Relaxed surfaces of Ba3Sc4O9 (R-3)

Miller indices refer to the conventional cell with roughly a = 5.8 Å, c = 23.8 Å. A slab's termination, or an adsorbate's site, needn't be the most stable one. Unless it was free, the lattice is the bulk crystal's, which may come from another functional.

A (01-12) slab (18 Ba, 54 O and 24 Sc atoms), relaxed in r2SCAN:
96
Lattice="5.7907 0 0 0 17.2213 0 0 0 29.6643" pbc="T T F"
O 2.716 17.011 7.864
Ba 0.074 0.138 8.128
O 5.73 5.175 8.529
O 5.698 13.883 8.58
Ba 2.9 14.555 8.586
Ba 2.914 5.739 8.727
Sc 5.777 3.538 9.631
Sc 5.755 12.145 9.61
Sc 2.907 0.48 9.713
O 4.342 2.054 9.656
O 4.215 10.799 9.718
O 1.436 2.052 9.759
O 1.525 7.616 10.022
O 4.253 7.599 9.998
Sc 2.902 9.187 9.981
O 1.432 10.742 9.974
O 4.349 16.223 10.125
O 1.41 16.278 10.199
Sc 0.005 6.316 10.333
Sc 0.016 14.829 10.529
O 4.379 4.543 10.831
O 1.437 4.6 10.765
O 1.504 13.315 10.767
O 4.501 13.146 10.978
Sc 2.886 3.105 11.089
Sc 2.888 11.852 11.118
Ba 5.784 9.253 11.68
Ba 5.789 0.625 11.843
O 2.979 1.122 11.938
O 3.031 9.635 11.926
O 5.757 6.73 12.411
Ba 2.889 6.626 12.456
Ba 2.894 15.337 12.516
O 5.775 15.318 12.55
O 2.801 3.53 13.097
O 2.742 12.084 13.149
Ba 0.003 4.125 13.232
Ba 0.026 12.701 13.31
Sc 2.895 1.504 13.976
Sc 2.882 10.105 13.989
O 1.259 8.858 14.148
O 1.361 0.16 14.271
O 4.346 0.104 14.411
Sc 5.769 7.176 14.46
O 4.283 8.697 14.452
Sc 5.788 15.747 14.563
O 1.445 5.719 14.771
O 4.347 5.699 14.781
O 1.451 14.272 14.893
O 4.339 14.291 14.883
Sc 2.898 4.244 15.101
O 4.403 11.294 15.212
Sc 2.917 12.814 15.204
O 4.34 2.665 15.253
O 1.534 2.609 15.393
O 1.637 11.133 15.517
Sc 0 1.266 15.688
Sc 0.013 9.886 15.675
Ba 2.87 7.29 16.354
Ba 2.892 15.866 16.432
O 0.153 7.907 16.515
O 0.094 16.461 16.567
Ba 0.001 4.654 17.148
O 2.911 4.672 17.114
Ba 0.007 13.365 17.208
O 2.929 13.26 17.254
O 5.707 1.648 17.726
O 5.655 10.355 17.739
Ba 2.897 2.144 17.821
Ba 2.902 10.738 17.984
Sc 0.007 8.139 18.546
Sc 0.01 16.886 18.575
O 4.185 6.845 18.686
O 4.307 15.447 18.833
O 1.391 6.675 18.897
O 1.458 15.39 18.899
Sc 2.879 5.161 19.135
Sc 2.89 13.675 19.332
O 1.486 3.712 19.465
O 4.337 3.768 19.539
O 1.37 12.375 19.642
O 1.463 9.249 19.69
Sc 5.784 10.804 19.683
O 4.433 12.392 19.666
O 1.46 0.718 19.905
O 4.471 9.192 19.946
O 4.344 0.715 20.009
Sc 5.779 2.289 19.951
Sc 2.909 16.453 20.033
Sc 2.931 7.845 20.054
Ba 5.772 14.252 20.937
Ba 5.786 5.436 21.078
O 2.988 6.108 21.085
O 2.956 14.816 21.135
Ba 2.821 2.631 21.536
O 0.179 2.98 21.8

A (01-12) slab (9 Ba, 27 O and 12 Sc atoms), relaxed in r2SCAN with the first 16 atoms held:
48
Lattice="5.7907 0 0 0 8.6107 0 0 0 29.0938" pbc="T T F"
O 0 6.664 12.521
Ba 2.895 6.664 12.521
O 2.761 3.57 13.092
Ba 0 4.085 13.249
Sc 2.895 1.513 13.979
O 1.333 0.186 14.231
O 4.324 0.096 14.445
Sc 0 7.138 14.535
O 1.448 5.69 14.832
O 4.343 5.69 14.832
Sc 2.895 4.242 15.129
O 4.362 2.674 15.219
O 1.563 2.583 15.433
Sc 0 1.257 15.685
Ba 2.895 7.295 16.415
O 0.134 7.81 16.572
O 2.729 8.389 7.859
Ba 0.087 0.134 8.111
O 5.748 5.285 8.539
Ba 2.908 5.939 8.578
O 4.363 2.055 9.585
Sc 5.789 3.549 9.572
Sc 2.925 0.492 9.699
O 1.433 2.038 9.741
O 4.375 7.61 10.106
O 1.444 7.627 10.198
Sc 0.022 6.212 10.501
O 1.439 4.58 10.758
O 4.448 4.492 10.872
Sc 2.895 3.136 11.079
Ba 0.009 0.622 11.808
O 3.023 1.156 11.927
Ba 0 4.727 17.165
O 2.89 4.656 17.203
O 5.664 1.711 17.707
Ba 2.909 2.157 17.937
Sc 0.026 8.137 18.569
O 4.24 6.787 18.757
O 1.405 6.66 18.966
Sc 2.877 5.076 19.3
O 1.488 0.648 19.646
O 1.387 3.725 19.635
O 4.438 3.763 19.603
Sc 0.007 2.198 19.658
O 4.504 0.577 19.938
Sc 2.954 7.857 20.042
Ba 5.747 5.58 20.952
O 3.042 6.196 21.119

A (02-27) slab (18 Ba, 54 O and 24 Sc atoms), relaxed in r2SCAN:
96
Lattice="5.7907 0 0 2.8953 19.7177 0 0 0 26.5526" pbc="T T F"
O 2.69 1.966 7.998
O 5.941 5.67 8.063
Ba 5.881 8.085 8.147
Ba 5.857 2.588 8.184
O 4.467 12.035 8.175
O 2.663 8.785 8.327
Sc 2.899 10.924 8.326
Sc 5.759 13.709 8.282
O 4.312 15.217 8.284
Sc 2.888 16.597 8.35
Ba 2.889 5.609 8.396
O 7.211 12.149 8.405
O 7.221 15.217 8.357
O 4.12 18.453 8.391
Sc 5.679 19.709 8.593
O 7.132 18.32 8.791
O 4.542 1.071 9.917
O 4.271 4.081 9.932
Sc 2.873 19.079 9.99
Sc 2.962 2.449 10.068
O 1.408 3.883 10.074
Sc 5.822 5.413 10.146
Ba 5.764 16.451 10.071
O 1.683 0.681 10.211
O 4.554 7.224 10.204
Ba 2.856 13.8 10.176
O 3.08 10.607 10.284
O 5.671 13.739 10.307
O 1.567 6.903 10.392
Ba 5.778 11.099 10.413
O 3.03 16.829 10.386
Sc 2.906 8.49 10.473
O 1.42 9.163 11.951
Ba 5.829 2.286 12.112
O 3.033 2.543 12.146
Ba 2.913 5.103 12.125
Sc 5.764 7.766 12.098
O 8.516 18.947 12.054
O 4.145 8.963 12.238
O 5.646 5.626 12.334
O 7.246 12.279 12.334
Sc 2.867 10.813 12.355
Sc 5.759 13.77 12.357
O 7.08 15.449 12.415
Ba 5.831 19.39 12.356
O 4.381 12.183 12.484
Sc 2.882 16.766 12.464
O 4.277 15.261 12.687
O 4.409 17.665 13.865
O 1.41 1.025 14.069
Sc 5.804 16.16 14.089
O 7.397 17.477 14.138
O 4.336 0.93 14.219
Sc 2.924 2.395 14.198
O 5.935 7.583 14.219
Ba 2.855 13.536 14.196
Sc 2.927 19.156 14.195
O 1.646 4.245 14.315
Ba 2.878 8.105 14.428
O 2.758 10.665 14.407
Ba 5.752 10.922 14.441
Sc 5.817 5.443 14.454
O 5.961 13.979 14.499
O 4.371 4.045 14.602
Ba 5.803 2.11 16.139
Sc 2.885 4.719 16.08
O 4.224 6.305 16.161
O 5.656 16.097 16.167
O 3.015 19.187 16.245
O 2.71 2.601 16.269
O 1.236 5.985 16.349
O 4.107 12.527 16.341
Sc 5.759 7.795 16.406
Ba 5.83 19.126 16.377
O 4.383 9.325 16.478
Sc 2.829 10.76 16.485
Ba 2.922 16.475 16.481
O 1.52 9.127 16.621
O 7.039 12.137 16.636
Sc 5.813 13.847 16.562
O 7.344 14.606 17.762
Sc 3.007 13.217 17.959
O 4.37 1.059 18.147
Sc 2.892 2.284 18.227
O 3.128 4.423 18.225
Ba 2.902 7.599 18.157
O 4.566 14.473 18.162
Sc 5.798 16.329 18.203
O 7.255 17.709 18.195
O 4.374 17.709 18.269
Sc 2.927 19.217 18.271
O 1.324 1.173 18.378
Ba 5.7 5.123 18.405
Ba 5.724 10.621 18.369
O 5.64 7.538 18.49
O 3.101 11.242 18.555

A (10-17) slab (12 Ba, 36 O and 16 Sc atoms), relaxed in r2SCAN with the first 26 atoms held:
64
Lattice="5.7907 0 0 -2.8953 14.1382 0 0 0 27.0585" pbc="T T F"
O 0.134 8.348 11.791
Sc 0 10.408 11.829
Ba 2.895 0.208 11.979
O 0 4.15 12.122
Ba 2.895 4.15 12.122
Sc 0 6.218 12.051
Sc 0 2.083 12.193
Ba 2.895 8.093 12.265
Sc 2.895 12.031 12.415
O 2.761 14.092 12.453
O -1.563 10.395 13.18
O 1.429 10.588 13.31
O 1.448 6.226 13.529
O 4.343 6.226 13.529
O 1.467 1.864 13.748
O 4.458 2.056 13.879
Sc 0 0.421 14.644
O 3.029 12.498 14.606
Ba 0 4.359 14.793
Ba 0 8.301 14.937
O 2.895 8.301 14.937
Sc 2.895 10.369 14.866
Sc 2.895 6.233 15.007
Ba 0 12.243 15.08
Sc 2.895 2.043 15.229
O 2.761 4.104 15.268
Ba 3.695 9.55 7.735
O -1.8 11.995 8.213
O -1.039 7.181 8.311
O 2.926 4.068 8.805
O 2.082 8.05 8.769
O 3.053 0.026 9.114
Sc 3.06 6.271 9.137
Sc 2.894 2.074 9.348
Ba -0.021 4.227 9.393
Sc -0.286 12.031 9.405
Ba 2.795 13.808 9.511
Sc 0.298 7.93 9.609
O -0.233 9.969 9.617
O 1.282 6.143 10.378
O 1.367 1.999 10.561
O 4.308 2.11 10.683
O 4.172 6.132 10.734
O 1.402 11.968 10.967
O -1.299 12.188 11.151
O 4.208 0.293 15.926
O 1.501 0.454 16.014
O -1.27 6.305 16.331
O -1.487 10.428 16.445
O 1.455 10.399 16.449
O 1.639 6.316 16.693
O 3.16 2.425 17.48
Sc 2.675 4.515 17.468
Ba 2.727 12.789 17.516
Sc 2.469 0.485 17.743
Ba 2.907 8.238 17.668
Sc -0.025 10.398 17.725
Sc -0.146 6.177 17.928
O 0.04 12.477 17.985
O -0.05 8.405 18.248
O 0.88 4.415 18.283
O 4.017 5.223 18.749
O 0.88 0.595 18.822
Ba -0.526 2.717 19.141

A (01-15) slab (9 Ba, 27 O and 12 Sc atoms), relaxed in r2SCAN with the first 18 atoms held:
48
Lattice="5.7907 0 0 2.8953 11.5249 0 0 0 26.1585" pbc="T T F"
O 4.343 9.706 11.353
O 7.238 9.706 11.353
Sc 5.791 11.152 11.661
O 4.228 1.269 12.048
O 1.429 1.1 12.208
Sc 5.791 2.585 12.349
O 5.657 4.825 12.361
Ba 2.895 5.234 12.712
O 2.895 7.888 13.079
Ba 5.791 7.888 13.079
Ba 2.895 10.542 13.447
Sc 2.895 1.666 13.809
O 5.925 10.951 13.797
O 1.467 3.151 13.95
O 4.458 2.983 14.11
Sc 5.791 4.624 14.497
O 4.343 6.07 14.806
O 7.238 6.07 14.806
O 0.474 1.828 7.927
Sc 5.741 3.595 8.309
O 6.973 5.123 8.562
O 2.735 8.25 8.912
O 4.101 4.613 8.959
Sc 2.793 6.233 9.128
Ba 5.811 8.849 9.195
Ba 5.761 0.041 9.649
Ba 2.683 2.394 9.621
O 5.833 11.452 9.614
O 6.033 3.166 10.341
Sc 5.754 5.359 10.452
O 4.368 6.81 10.582
O 7.376 6.57 10.781
Sc 2.907 8.31 11.068
Sc 2.869 7.46 15.094
O 4.169 9.206 15.376
O 7.161 8.925 15.555
Sc 5.789 10.398 15.71
O 2.589 1.126 15.836
Ba 5.777 1.845 16.438
Ba 2.941 4.202 16.515
O 5.881 4.314 16.533
Ba 5.786 6.909 16.965
Sc 2.983 9.528 17.035
O 7.393 11.076 17.142
O 3.043 7.513 17.245
O 4.53 10.696 17.598
Sc 3.019 0.674 17.814
O 3.576 2.434 18.171
